Relaxed structures from a DFT study of these cases:
- an N vacancy with added H near the interface of pseudomorphic Al0.25Ga0.75N on GaN(0001)
- an N vacancy near the interface of pseudomorphic Al0.25Ga0.75N on GaN(0001)

They can include metastable forms and reference structures, such as a clean host or a free molecule. Learned potentials proposed many of the starting structures, and made any amorphous part.

A periodic cell (Al20Ga140HN159), relaxed in r2SCAN:
320
Lattice="12.7344 0 0 0 11.0283 0 0 0 25.7721" pbc="T T T"
N -0.001 1.834 0.709
N 3.183 1.83 0.663
N 6.368 1.832 0.706
N 9.552 1.832 0.665
N 1.59 4.588 0.709
N 4.778 4.588 0.708
N 7.96 4.588 0.709
N 11.146 4.589 0.711
N -0.001 7.345 0.666
N 3.182 7.347 0.707
N 6.368 7.346 0.663
N 9.553 7.347 0.712
N 1.592 10.1 0.711
N 4.773 10.099 0.707
N 7.961 10.101 0.709
N 11.142 10.102 0.713
Ga 1.595 0.914 1.334
Ga 4.772 0.913 1.33
Ga 7.966 0.915 1.333
Ga 11.139 0.916 1.338
Ga 0.001 3.669 1.348
Ga 3.184 3.663 1.332
Ga 6.37 3.669 1.341
Ga 9.554 3.664 1.337
Ga 1.587 6.429 1.336
Ga 4.779 6.431 1.333
Ga 7.955 6.43 1.335
Ga 11.149 6.429 1.341
Ga 0 9.175 1.34
Ga 3.183 9.181 1.348
Ga 6.368 9.177 1.334
Ga 9.552 9.184 1.349
N 1.593 0.907 3.288
N 4.782 0.904 3.283
N 7.969 0.91 3.288
N 11.149 0.911 3.295
N 0.007 3.666 3.298
N 3.191 3.662 3.287
N 6.378 3.665 3.29
N 9.562 3.665 3.294
N 1.594 6.423 3.291
N 4.779 6.429 3.287
N 7.963 6.425 3.29
N 11.152 6.423 3.299
N 0.004 9.173 3.298
N 3.186 9.176 3.3
N 6.373 9.177 3.289
N 9.557 9.181 3.3
Ga 0.007 1.831 3.936
Ga 3.19 1.82 3.918
Ga 6.374 1.825 3.92
Ga 9.558 1.828 3.933
Ga 1.6 4.584 3.928
Ga 4.787 4.588 3.914
Ga 7.97 4.586 3.925
Ga 11.155 4.584 3.94
Ga 0.01 7.337 3.946
Ga 3.184 7.337 3.937
Ga 6.372 7.342 3.93
Ga 9.557 7.341 3.931
Ga 1.595 10.098 3.931
Ga 4.78 10.094 3.926
Ga 7.963 10.099 3.927
Ga 11.149 10.1 3.933
N 0.011 1.836 5.895
N 3.195 1.806 5.863
N 6.378 1.821 5.874
N 9.562 1.826 5.887
N 1.613 4.575 5.879
N 4.801 4.588 5.861
N 7.979 4.584 5.879
N 11.167 4.581 5.9
N 0.018 7.33 5.905
N 3.18 7.329 5.896
N 6.376 7.338 5.883
N 9.561 7.341 5.887
N 1.598 10.093 5.886
N 4.78 10.084 5.881
N 7.966 10.097 5.883
N 11.153 10.1 5.89
Ga 1.6 0.905 6.517
Ga 4.788 0.896 6.507
Ga 7.969 0.907 6.517
Ga 11.156 0.912 6.527
Ga 3.215 3.649 6.479
Ga 6.385 3.662 6.506
Ga 9.568 3.665 6.521
Ga 4.782 6.419 6.516
Ga 7.967 6.421 6.519
Ga 11.151 6.421 6.529
Ga 0.009 9.175 6.525
Ga 3.187 9.169 6.527
Ga 6.375 9.175 6.519
Ga 9.558 9.18 6.522
Ga 0.035 3.673 6.555
Ga 1.602 6.391 6.561
N 3.275 3.612 8.393
N 1.595 0.904 8.473
N 4.802 0.878 8.458
N 7.973 0.906 8.472
N 11.159 0.918 8.485
N 0.058 3.687 8.527
N 6.403 3.657 8.459
N 9.573 3.668 8.474
N 1.598 6.358 8.534
N 4.776 6.423 8.472
N 7.964 6.423 8.475
N 11.145 6.425 8.484
N 0.005 9.174 8.478
N 3.18 9.163 8.489
N 6.375 9.172 8.473
N 9.557 9.184 8.48
Ga 0.017 1.846 9.12
Ga 3.213 1.798 9.078
Ga 6.377 1.821 9.1
Ga 9.559 1.832 9.109
Ga 4.811 4.576 9.079
Ga 7.977 4.585 9.107
Ga 11.165 4.588 9.111
Ga 0.009 7.331 9.113
Ga 3.171 7.317 9.123
Ga 6.367 7.337 9.109
Ga 9.551 7.345 9.115
Ga 1.591 10.099 9.114
Ga 4.782 10.082 9.109
Ga 7.96 10.1 9.111
Ga 11.149 10.105 9.11
Ga 1.748 4.486 9.255
N 3.198 1.795 11.029
N 4.79 4.594 11.033
N 6.362 1.826 11.057
N 9.534 1.846 11.066
N -0.001 1.889 11.088
N 7.933 4.6 11.063
N 11.064 4.613 11.066
N 3.123 7.316 11.091
N 6.338 7.348 11.063
N 9.522 7.36 11.072
N 12.667 7.426 11.062
N 1.57 10.123 11.073
N 4.764 10.089 11.066
N 7.939 10.109 11.068
N 11.119 10.146 11.068
Ga 3.084 3.712 11.467
Ga 1.597 0.941 11.701
Ga 4.771 0.911 11.697
Ga 7.947 0.916 11.705
Ga 11.121 0.942 11.716
Ga 6.343 3.666 11.686
Ga 9.494 3.677 11.712
H 0.754 5.103 11.731
Ga 4.749 6.413 11.702
Ga 7.93 6.435 11.704
Ga 11.111 6.451 11.715
Ga 3.165 9.196 11.699
Ga 6.353 9.18 11.709
Ga 9.532 9.2 11.698
Ga 12.699 9.244 11.716
Ga 12.58 3.688 11.786
Ga 1.485 6.586 11.812
N 3.115 3.672 13.546
N 6.335 3.681 13.634
N 3.166 9.204 13.645
N 9.53 9.198 13.646
N 1.598 0.945 13.66
N 7.97 0.943 13.666
N 11.087 0.947 13.673
N 4.723 0.95 13.656
N 9.518 3.649 13.673
N 12.685 3.667 13.702
N 1.542 6.503 13.738
N 4.783 6.46 13.661
N 7.905 6.457 13.666
N 11.154 6.461 13.677
N 6.346 9.161 13.669
N 12.709 9.174 13.677
Al 3.155 1.874 14.221
Ga 4.72 4.592 14.234
Ga 6.344 1.846 14.277
Al 9.525 1.847 14.277
Ga 12.713 1.827 14.306
Ga 1.565 4.61 14.272
Ga 7.921 4.602 14.284
Ga 11.097 4.612 14.313
Ga 3.184 7.376 14.308
Al 6.344 7.357 14.269
Ga 9.524 7.361 14.287
Al 12.696 7.381 14.308
Ga 1.575 10.122 14.287
Ga 4.756 10.126 14.281
Ga 7.937 10.116 14.286
Ga 11.114 10.121 14.293
N 3.162 1.859 16.131
N 9.53 1.846 16.17
N 6.348 1.881 16.234
N 1.538 4.588 16.232
N 4.775 4.58 16.208
N 7.902 4.585 16.24
N 6.346 7.359 16.163
N 9.528 7.396 16.243
N 12.706 7.368 16.19
N 1.606 10.102 16.243
N 4.724 10.103 16.237
N 7.97 10.098 16.241
N 11.089 10.101 16.247
N 12.714 1.876 16.254
N 11.145 4.589 16.258
N 3.17 7.401 16.256
Ga 1.588 0.935 16.841
Ga 4.744 0.938 16.831
Ga 7.942 0.929 16.846
Ga 3.16 3.679 16.837
Al 6.337 3.684 16.828
Al 12.714 3.684 16.841
Ga 1.566 6.446 16.845
Ga 4.764 6.435 16.84
Ga 7.93 6.444 16.846
Al 3.167 9.202 16.847
Ga 6.345 9.191 16.844
Al 9.529 9.198 16.846
Ga 11.114 0.93 16.855
Ga 9.522 3.675 16.853
Ga 11.122 6.448 16.862
Ga 12.715 9.2 16.857
N 6.346 3.682 18.723
N 12.718 3.682 18.732
N 3.168 9.197 18.736
N 9.534 9.195 18.736
N 1.613 0.946 18.798
N 4.724 0.946 18.791
N 7.974 0.943 18.802
N 11.092 0.943 18.808
N 3.166 3.643 18.795
N 9.531 3.642 18.807
N 1.543 6.457 18.802
N 4.793 6.454 18.798
N 7.909 6.457 18.802
N 11.157 6.459 18.813
N 6.35 9.157 18.8
N 12.719 9.161 18.81
Al 3.169 1.845 19.404
Al 9.533 1.842 19.41
Ga 6.349 1.851 19.401
Ga 12.721 1.85 19.406
Ga 1.57 4.597 19.407
Ga 4.764 4.595 19.406
Ga 7.933 4.596 19.406
Ga 11.131 4.596 19.41
Ga 3.17 7.363 19.405
Al 6.351 7.356 19.405
Ga 9.532 7.364 19.413
Al 12.72 7.358 19.409
Ga 1.584 10.114 19.41
Ga 4.755 10.114 19.405
Ga 7.947 10.111 19.408
Ga 11.12 10.111 19.413
N 3.173 1.84 21.293
N 9.539 1.839 21.297
N 6.356 7.354 21.293
N 12.724 7.354 21.297
N 6.356 1.878 21.36
N 12.724 1.877 21.364
N 1.548 4.577 21.364
N 4.797 4.577 21.363
N 7.913 4.577 21.364
N 11.164 4.577 21.367
N 3.173 7.392 21.363
N 9.539 7.392 21.369
N 1.614 10.093 21.366
N 4.732 10.093 21.362
N 7.981 10.091 21.365
N 11.098 10.091 21.369
Ga 1.588 0.925 21.971
Ga 4.758 0.924 21.968
Ga 7.954 0.924 21.969
Ga 11.126 0.924 21.971
Ga 3.173 3.67 21.97
Al 6.356 3.677 21.969
Ga 9.539 3.67 21.97
Al 12.724 3.677 21.971
Ga 1.575 6.438 21.97
Ga 4.771 6.438 21.968
Ga 7.941 6.438 21.971
Ga 11.139 6.438 21.971
Al 3.174 9.191 21.969
Ga 6.356 9.184 21.969
Al 9.54 9.191 21.974
Ga 12.724 9.184 21.972
N 1.621 0.937 23.926
N 4.735 0.936 23.924
N 7.989 0.937 23.925
N 11.103 0.936 23.927
N 3.178 3.633 23.925
N 9.546 3.633 23.926
N 6.362 3.674 23.861
N 12.729 3.674 23.863
N 1.551 6.45 23.925
N 4.805 6.451 23.924
N 7.919 6.451 23.926
N 11.172 6.451 23.927
N 6.362 9.147 23.924
N 12.729 9.147 23.928
N 3.177 9.188 23.861
N 9.545 9.188 23.865
Al 3.179 1.835 24.538
Ga 6.362 1.839 24.527
Al 9.546 1.835 24.539
Ga 12.729 1.84 24.53
Ga 1.583 4.59 24.529
Ga 4.774 4.59 24.528
Ga 7.951 4.59 24.529
Ga 11.142 4.591 24.531
Al 6.362 7.349 24.537
Al 12.729 7.349 24.54
Ga 3.178 7.354 24.528
Ga 9.546 7.354 24.532
Ga 1.59 10.104 24.53
Ga 4.766 10.103 24.528
Ga 7.957 10.104 24.529
Ga 11.134 10.104 24.532

A periodic cell (Al20Ga140HN159), relaxed in r2SCAN:
320
Lattice="12.7344 0 0 0 11.0283 0 0 0 25.7721" pbc="T T T"
N 3.178 1.843 0.664
N 6.361 1.845 0.712
N 9.545 1.843 0.666
N 12.729 1.845 0.709
N 1.584 4.598 0.709
N 4.771 4.597 0.709
N 7.951 4.597 0.712
N 11.138 4.597 0.709
N 3.179 7.359 0.708
N 6.362 7.356 0.664
N 9.544 7.358 0.709
N 12.727 7.357 0.663
N 1.587 10.116 0.708
N 4.769 10.115 0.709
N 7.955 10.113 0.71
N 11.134 10.114 0.709
Ga 1.591 0.93 1.338
Ga 4.763 0.929 1.338
Ga 7.958 0.927 1.337
Ga 11.133 0.929 1.337
Ga 3.178 3.675 1.336
Ga 9.545 3.675 1.339
Ga 12.728 3.681 1.347
Ga 1.581 6.441 1.333
Ga 4.776 6.439 1.333
Ga 7.948 6.44 1.336
Ga 11.14 6.439 1.333
Ga 3.178 9.197 1.342
Ga 6.361 9.189 1.334
Ga 9.545 9.195 1.346
Ga 12.728 9.191 1.33
Ga 6.361 3.681 1.351
N 1.587 0.937 3.295
N 4.765 0.935 3.295
N 7.954 0.93 3.293
N 11.136 0.935 3.294
N 3.176 3.686 3.29
N 6.359 3.688 3.303
N 9.545 3.685 3.296
N 12.728 3.688 3.298
N 1.583 6.448 3.287
N 4.774 6.44 3.288
N 7.95 6.442 3.292
N 11.135 6.44 3.287
N 3.178 9.206 3.291
N 6.361 9.198 3.289
N 9.544 9.2 3.297
N 12.727 9.204 3.283
Ga 6.361 1.849 3.932
Ga 9.544 1.85 3.935
Ga 3.176 1.856 3.943
Ga 12.729 1.855 3.939
Ga 1.586 4.608 3.927
Ga 4.764 4.604 3.937
Ga 7.953 4.605 3.934
Ga 11.139 4.604 3.936
Ga 3.183 7.367 3.914
Ga 6.361 7.362 3.931
Ga 9.544 7.361 3.927
Ga 12.722 7.368 3.918
Ga 1.585 10.124 3.922
Ga 4.771 10.124 3.925
Ga 7.952 10.12 3.928
Ga 11.136 10.124 3.925
N 3.175 1.868 5.901
N 6.362 1.854 5.888
N 9.542 1.854 5.889
N 12.73 1.867 5.898
N 1.585 4.624 5.878
N 4.759 4.605 5.897
N 7.952 4.606 5.891
N 11.144 4.605 5.895
N 3.191 7.378 5.862
N 6.362 7.365 5.884
N 9.542 7.365 5.882
N 12.713 7.379 5.863
N 1.585 10.131 5.876
N 4.774 10.131 5.879
N 7.952 10.123 5.884
N 11.132 10.132 5.879
Ga 1.585 0.937 6.524
Ga 4.769 0.939 6.522
Ga 7.952 0.932 6.523
Ga 11.137 0.939 6.521
Ga 6.355 3.691 6.529
Ga 9.548 3.691 6.529
Ga 4.768 6.446 6.517
Ga 7.952 6.446 6.521
Ga 11.136 6.447 6.516
Ga 1.585 6.474 6.479
Ga 3.179 9.213 6.508
Ga 6.36 9.204 6.518
Ga 9.545 9.204 6.518
Ga 12.725 9.214 6.507
Ga 0.014 3.708 6.555
Ga 3.154 3.709 6.558
N 1.584 6.544 8.393
N 1.585 0.938 8.478
N 4.768 0.943 8.475
N 7.952 0.928 8.479
N 11.137 0.943 8.475
N 0.037 3.723 8.528
N 3.128 3.724 8.531
N 6.35 3.69 8.492
N 9.551 3.69 8.488
N 4.769 6.44 8.472
N 7.952 6.441 8.475
N 11.133 6.441 8.471
N 3.185 9.23 8.46
N 6.36 9.198 8.473
N 9.544 9.199 8.475
N 12.719 9.232 8.458
Ga 6.361 1.846 9.116
Ga 9.544 1.848 9.113
Ga 0 1.862 9.11
Ga 3.171 1.863 9.109
Ga 4.744 4.605 9.123
Ga 7.953 4.604 9.112
Ga 11.155 4.605 9.12
Ga 3.187 7.392 9.081
Ga 6.359 7.356 9.108
Ga 9.544 7.356 9.11
Ga 12.716 7.395 9.078
Ga 1.584 10.127 9.104
Ga 4.774 10.129 9.108
Ga 7.951 10.114 9.111
Ga 11.133 10.13 9.107
Ga 1.58 4.785 9.254
N 3.197 7.369 11.035
N 12.703 7.376 11.029
N 3.211 1.756 11.058
N 6.366 1.824 11.075
N 9.541 1.828 11.069
N 12.702 1.762 11.063
N 4.72 4.565 11.091
N 7.954 4.582 11.072
N 11.178 4.568 11.088
N 6.359 7.322 11.062
N 9.544 7.321 11.067
N 1.584 10.098 11.06
N 4.786 10.083 11.064
N 7.95 10.093 11.069
N 11.125 10.087 11.063
Ga 1.579 6.329 11.468
Ga 1.589 0.893 11.71
Ga 4.799 0.867 11.714
Ga 7.955 0.902 11.711
Ga 11.108 0.873 11.712
H 1.599 3.616 11.735
Ga 6.363 3.66 11.705
Ga 9.543 3.659 11.715
Ga 4.75 6.423 11.703
Ga 7.95 6.418 11.711
Ga 11.155 6.425 11.7
Ga 3.175 9.178 11.688
Ga 6.365 9.158 11.704
Ga 9.542 9.162 11.692
Ga 12.73 9.179 11.698
Ga 3.258 3.519 11.808
Ga 12.657 3.534 11.789
N 1.554 6.377 13.546
N 6.366 3.653 13.649
N 3.175 9.162 13.636
N 9.544 9.167 13.641
N 1.62 0.916 13.673
N 4.744 0.904 13.675
N 7.985 0.915 13.671
N 11.103 0.906 13.673
N 3.216 3.601 13.735
N 9.542 3.618 13.672
N 12.697 3.64 13.704
N 4.803 6.428 13.662
N 7.922 6.429 13.671
N 11.164 6.427 13.659
N 6.364 9.13 13.665
N 12.733 9.127 13.658
Al 0.014 7.308 14.221
Ga 3.154 7.306 14.235
Al 3.186 1.792 14.304
Ga 6.364 1.814 14.292
Al 9.545 1.814 14.278
Ga 12.726 1.792 14.312
Ga 1.588 4.565 14.271
Ga 4.792 4.584 14.309
Ga 7.954 4.575 14.29
Ga 11.118 4.585 14.306
Al 6.361 7.331 14.27
Ga 9.547 7.332 14.282
Ga 1.587 10.08 14.28
Ga 4.77 10.073 14.286
Ga 7.954 10.086 14.284
Ga 11.138 10.074 14.284
N 0.005 7.322 16.131
N 3.18 1.806 16.187
N 9.547 1.818 16.171
N 6.362 1.853 16.247
N 1.557 4.553 16.232
N 7.923 4.556 16.245
N 6.362 7.331 16.164
N 3.171 7.36 16.209
N 9.547 7.367 16.239
N 1.618 10.068 16.236
N 4.74 10.065 16.241
N 7.986 10.071 16.241
N 11.108 10.065 16.24
N 12.73 1.845 16.258
N 4.808 4.56 16.256
N 11.163 4.559 16.254
Ga 7.961 0.902 16.849
Ga 3.179 3.647 16.845
Al 12.729 3.655 16.84
Ga 1.582 6.412 16.837
Ga 4.771 6.423 16.841
Ga 7.949 6.417 16.846
Ga 11.15 6.422 16.84
Al 3.176 9.16 16.829
Ga 6.364 9.161 16.846
Al 9.546 9.169 16.841
Ga 12.732 9.151 16.832
Ga 1.593 0.892 16.858
Ga 4.769 0.894 16.855
Ga 11.129 0.895 16.853
Ga 9.544 3.648 16.855
Al 6.365 3.656 16.851
N 6.364 3.659 18.739
N 12.73 3.659 18.732
N 3.178 9.17 18.724
N 9.545 9.174 18.732
N 1.62 0.918 18.81
N 4.739 0.919 18.808
N 7.988 0.922 18.805
N 11.103 0.92 18.807
N 3.178 3.621 18.802
N 9.546 3.622 18.808
N 1.554 6.435 18.795
N 4.802 6.439 18.799
N 7.921 6.436 18.802
N 11.173 6.439 18.797
N 6.363 9.136 18.802
N 12.73 9.132 18.793
Al 3.179 1.822 19.408
Ga 6.363 1.828 19.413
Al 9.546 1.822 19.411
Ga 12.729 1.829 19.409
Ga 1.581 4.576 19.406
Ga 4.775 4.578 19.406
Ga 7.949 4.577 19.412
Ga 11.145 4.578 19.405
Ga 3.177 7.342 19.406
Al 6.362 7.337 19.405
Ga 9.547 7.343 19.406
Al 12.731 7.336 19.404
Ga 1.593 10.085 19.405
Ga 4.763 10.086 19.407
Ga 7.96 10.09 19.409
Ga 11.134 10.087 19.406
N 3.179 1.829 21.296
N 9.546 1.828 21.298
N 6.362 7.342 21.294
N 12.73 7.342 21.293
N 6.362 1.866 21.368
N 12.729 1.867 21.365
N 1.554 4.567 21.363
N 4.803 4.567 21.364
N 7.921 4.567 21.367
N 11.171 4.567 21.363
N 3.178 7.38 21.363
N 9.546 7.381 21.364
N 1.619 10.079 21.363
N 4.737 10.079 21.364
N 7.987 10.081 21.366
N 11.106 10.079 21.364
Ga 1.593 0.913 21.968
Ga 4.763 0.913 21.97
Ga 7.96 0.913 21.973
Ga 11.131 0.913 21.97
Ga 3.178 3.66 21.969
Al 6.362 3.668 21.972
Ga 9.546 3.66 21.971
Al 12.729 3.668 21.97
Ga 1.58 6.428 21.97
Ga 4.777 6.428 21.969
Ga 7.947 6.428 21.97
Ga 11.144 6.428 21.969
Al 3.178 9.181 21.971
Ga 6.362 9.173 21.97
Al 9.546 9.181 21.97
Ga 12.729 9.173 21.97
N 1.621 0.937 23.924
N 4.735 0.937 23.926
N 7.988 0.937 23.928
N 11.102 0.937 23.926
N 3.178 3.633 23.925
N 9.545 3.633 23.927
N 6.362 3.673 23.864
N 12.729 3.673 23.862
N 1.551 6.45 23.925
N 4.805 6.45 23.925
N 7.918 6.45 23.926
N 11.172 6.45 23.925
N 6.362 9.147 23.925
N 12.729 9.148 23.925
N 3.178 9.188 23.863
N 9.545 9.187 23.862
Al 3.178 1.836 24.538
Ga 6.361 1.841 24.532
Al 9.546 1.836 24.54
Ga 12.729 1.84 24.529
Ga 1.582 4.59 24.529
Ga 4.774 4.59 24.529
Ga 7.949 4.59 24.531
Ga 11.141 4.59 24.529
Ga 3.178 7.354 24.529
Al 6.362 7.35 24.538
Ga 9.545 7.354 24.529
Al 12.729 7.35 24.537
Ga 1.59 10.106 24.528
Ga 4.766 10.106 24.529
Ga 7.957 10.105 24.53
Ga 11.133 10.106 24.529

A periodic cell (Al20Ga140HN159, charge -1, net moment 1 μB), relaxed in r2SCAN:
320
Lattice="12.7344 0 0 0 11.0283 0 0 0 25.7721" pbc="T T T"
N 3.179 1.835 0.657
N 6.362 1.838 0.706
N 9.542 1.834 0.658
N 12.727 1.835 0.703
N 1.584 4.592 0.702
N 4.772 4.593 0.703
N 7.95 4.593 0.704
N 11.136 4.592 0.702
N 3.179 7.353 0.704
N 6.363 7.352 0.66
N 9.543 7.353 0.704
N 12.729 7.351 0.656
N 1.588 10.104 0.701
N 4.769 10.106 0.706
N 7.954 10.106 0.708
N 11.133 10.104 0.704
Ga 1.592 0.918 1.326
Ga 4.765 0.92 1.333
Ga 7.957 0.919 1.337
Ga 11.128 0.917 1.329
Ga 3.178 3.667 1.328
Ga 6.361 3.674 1.344
Ga 9.541 3.667 1.328
Ga 12.727 3.673 1.338
Ga 1.581 6.436 1.328
Ga 4.776 6.435 1.33
Ga 7.947 6.434 1.335
Ga 11.14 6.436 1.326
Ga 3.178 9.19 1.344
Ga 6.361 9.183 1.337
Ga 9.544 9.188 1.348
Ga 12.728 9.183 1.331
N 1.589 0.913 3.275
N 4.768 0.917 3.285
N 7.951 0.917 3.289
N 11.126 0.911 3.279
N 3.178 3.67 3.278
N 6.36 3.672 3.292
N 9.536 3.668 3.278
N 12.722 3.67 3.285
N 1.584 6.436 3.278
N 4.774 6.434 3.28
N 7.95 6.432 3.288
N 11.135 6.436 3.274
N 3.178 9.192 3.292
N 6.36 9.187 3.29
N 9.542 9.187 3.297
N 12.728 9.188 3.282
Ga 3.175 1.833 3.924
Ga 6.358 1.835 3.933
Ga 9.542 1.834 3.931
Ga 12.725 1.823 3.908
Ga 1.585 4.593 3.91
Ga 4.769 4.596 3.921
Ga 7.95 4.593 3.93
Ga 11.124 4.597 3.907
Ga 9.544 7.348 3.932
Ga 3.181 7.352 3.92
Ga 6.362 7.351 3.936
Ga 12.724 7.351 3.922
Ga 1.584 10.106 3.931
Ga 4.769 10.11 3.934
Ga 7.951 10.107 3.934
Ga 11.136 10.104 3.932
N 12.723 1.809 5.848
N 11.113 4.601 5.847
N 3.172 1.831 5.87
N 6.355 1.837 5.885
N 9.542 1.833 5.881
N 1.579 4.591 5.856
N 4.771 4.599 5.867
N 7.947 4.593 5.881
N 9.545 7.347 5.883
N 3.186 7.355 5.866
N 6.364 7.354 5.885
N 12.722 7.351 5.867
N 1.584 10.104 5.883
N 4.769 10.113 5.886
N 7.953 10.107 5.886
N 11.137 10.098 5.883
Ga 12.699 3.655 6.448
Ga 1.582 0.917 6.524
Ga 4.76 0.924 6.535
Ga 7.948 0.918 6.528
Ga 11.133 0.908 6.522
Ga 3.178 3.674 6.493
Ga 6.354 3.677 6.528
Ga 9.54 3.673 6.522
Ga 1.588 6.438 6.488
Ga 4.769 6.433 6.524
Ga 7.954 6.43 6.528
Ga 11.14 6.426 6.524
Ga 3.178 9.189 6.529
Ga 6.358 9.192 6.531
Ga 9.544 9.183 6.529
Ga 12.73 9.18 6.534
N 12.666 3.633 8.352
N 3.185 3.683 8.432
N 1.601 6.447 8.425
N 1.583 0.925 8.476
N 4.752 0.936 8.488
N 7.944 0.917 8.479
N 11.126 0.895 8.472
N 6.354 3.681 8.477
N 9.534 3.668 8.473
N 4.778 6.439 8.47
N 7.96 6.432 8.479
N 11.152 6.42 8.477
N 0.003 9.171 8.489
N 3.181 9.195 8.478
N 6.357 9.199 8.482
N 9.545 9.178 8.482
Ga 1.547 4.582 8.984
Ga 6.353 1.845 9.122
Ga 9.543 1.829 9.115
Ga 12.713 1.839 9.104
Ga 3.159 1.878 9.139
Ga 4.756 4.604 9.13
Ga 7.95 4.592 9.122
Ga 11.144 4.571 9.107
Ga 0.027 7.321 9.137
Ga 3.184 7.35 9.128
Ga 9.562 7.336 9.122
Ga 6.367 7.357 9.118
Ga 1.59 10.115 9.124
Ga 4.764 10.126 9.127
Ga 7.955 10.107 9.121
Ga 11.146 10.089 9.124
H 1.007 4.182 10.464
N 9.544 1.816 11.069
N 12.687 1.779 11.06
N 6.361 1.85 11.076
N 3.127 1.985 11.091
N 4.814 4.624 11.073
N 7.969 4.595 11.075
N 11.127 4.567 11.068
N 0.111 7.242 11.089
N 9.588 7.328 11.077
N 3.247 7.412 11.069
N 6.402 7.381 11.069
N 1.598 10.128 11.079
N 7.968 10.11 11.075
N 11.166 10.05 11.078
N 4.776 10.178 11.082
Ga 7.946 0.919 11.712
Ga 11.127 0.869 11.711
Ga 1.583 0.957 11.71
Ga 4.727 1.006 11.711
Ga 12.725 3.623 11.725
Ga 6.365 3.69 11.704
Ga 9.549 3.66 11.711
Ga 7.979 6.434 11.709
Ga 11.198 6.4 11.71
Ga 4.809 6.458 11.704
Ga 0.048 9.121 11.709
Ga 3.196 9.219 11.704
Ga 6.361 9.218 11.709
Ga 9.558 9.166 11.7
Ga 3.062 3.944 11.776
Ga 1.79 6.233 11.752
N 1.618 0.94 13.68
N 7.984 0.938 13.675
N 11.103 0.922 13.676
N 4.737 0.952 13.676
N 9.546 3.635 13.676
N 6.37 3.682 13.657
N 12.712 3.66 13.698
N 11.182 6.444 13.679
N 1.576 6.468 13.741
N 4.818 6.461 13.677
N 7.934 6.452 13.674
N 0.005 9.146 13.674
N 3.19 9.201 13.657
N 6.367 9.163 13.673
N 9.549 9.184 13.651
N 3.201 3.646 13.754
Al 3.179 1.849 14.285
Ga 6.361 1.846 14.287
Al 9.548 1.833 14.275
Ga 12.726 1.825 14.302
Ga 1.59 4.598 14.298
Ga 4.782 4.605 14.303
Ga 7.959 4.595 14.287
Ga 11.134 4.591 14.301
Al 0.012 7.347 14.281
Ga 9.56 7.346 14.284
Ga 3.194 7.362 14.3
Al 6.373 7.358 14.272
Ga 1.593 10.111 14.284
Ga 4.776 10.124 14.283
Ga 7.961 10.11 14.284
Ga 11.146 10.097 14.282
N 3.18 1.831 16.187
N 9.548 1.837 16.173
N 6.365 1.876 16.25
N 7.928 4.578 16.249
N 6.372 7.356 16.172
N 9.551 7.387 16.247
N 12.728 7.354 16.183
N 1.621 10.089 16.249
N 4.747 10.096 16.247
N 7.991 10.092 16.246
N 11.11 10.087 16.246
N 12.729 1.864 16.262
N 1.553 4.575 16.27
N 4.813 4.585 16.267
N 11.165 4.579 16.262
N 3.193 7.394 16.264
Ga 4.768 0.924 16.85
Ga 7.962 0.923 16.845
Ga 11.132 0.917 16.849
Ga 3.182 3.671 16.842
Al 6.367 3.678 16.848
Al 12.729 3.673 16.846
Ga 1.587 6.438 16.842
Ga 7.954 6.437 16.846
Ga -0.001 9.182 16.848
Al 3.185 9.194 16.845
Ga 6.367 9.186 16.844
Al 9.55 9.188 16.84
Ga 1.596 0.918 16.853
Ga 9.547 3.667 16.851
Ga 4.786 6.442 16.854
Ga 11.147 6.437 16.853
N 6.367 3.675 18.742
N 12.728 3.673 18.743
N 3.182 9.194 18.74
N 9.548 9.189 18.736
N 1.622 0.937 18.814
N 4.742 0.938 18.811
N 7.989 0.937 18.806
N 11.104 0.935 18.81
N 3.183 3.637 18.809
N 9.546 3.635 18.811
N 1.557 6.454 18.809
N 4.809 6.454 18.814
N 7.924 6.452 18.807
N 11.172 6.452 18.813
N 6.365 9.152 18.806
N 12.732 9.153 18.81
Al 3.182 1.839 19.407
Ga 6.365 1.844 19.408
Al 9.547 1.836 19.408
Ga 12.73 1.842 19.407
Ga 1.584 4.592 19.402
Ga 4.778 4.592 19.406
Ga 7.951 4.592 19.409
Ga 11.144 4.59 19.408
Al -0.001 7.352 19.406
Ga 3.182 7.36 19.406
Al 6.367 7.353 19.408
Ga 9.548 7.358 19.408
Ga 1.595 10.106 19.41
Ga 4.769 10.107 19.408
Ga 7.962 10.105 19.406
Ga 11.134 10.104 19.408
N 3.181 1.837 21.298
N 9.546 1.836 21.298
N 6.365 7.353 21.298
N 12.731 7.351 21.297
N 6.364 1.875 21.368
N 12.73 1.874 21.368
N 1.555 4.575 21.365
N 4.806 4.576 21.367
N 7.922 4.576 21.368
N 11.171 4.575 21.368
N 3.181 7.39 21.367
N 9.547 7.39 21.367
N 1.621 10.089 21.369
N 4.74 10.089 21.368
N 7.989 10.089 21.366
N 11.105 10.088 21.367
Ga 1.595 0.922 21.967
Ga 4.766 0.922 21.968
Ga 7.961 0.921 21.969
Ga 11.132 0.921 21.968
Ga 3.18 3.668 21.966
Al 6.363 3.675 21.969
Ga 9.546 3.667 21.968
Al 12.73 3.675 21.967
Ga 1.582 6.435 21.965
Ga 4.779 6.436 21.967
Ga 7.949 6.436 21.969
Ga 11.145 6.436 21.967
Al 3.181 9.189 21.969
Ga 6.364 9.182 21.969
Al 9.546 9.189 21.969
Ga 12.73 9.181 21.967
N 1.622 0.938 23.923
N 4.736 0.937 23.924
N 7.988 0.937 23.925
N 11.102 0.937 23.924
N 3.179 3.634 23.923
N 9.545 3.634 23.924
N 6.362 3.674 23.861
N 12.729 3.674 23.86
N 1.553 6.452 23.923
N 4.806 6.452 23.924
N 7.919 6.452 23.924
N 11.172 6.452 23.924
N 6.363 9.149 23.925
N 12.729 9.149 23.923
N 3.18 9.189 23.861
N 9.544 9.189 23.861
Al 3.179 1.836 24.533
Ga 6.362 1.841 24.527
Al 9.544 1.836 24.535
Ga 12.729 1.84 24.524
Ga 1.583 4.591 24.524
Ga 4.774 4.592 24.525
Ga 7.949 4.592 24.526
Ga 11.14 4.591 24.524
Ga 3.179 7.355 24.525
Al 6.363 7.351 24.536
Ga 9.545 7.356 24.526
Al 12.73 7.351 24.533
Ga 1.591 10.105 24.524
Ga 4.767 10.106 24.527
Ga 7.958 10.105 24.53
Ga 11.133 10.104 24.526
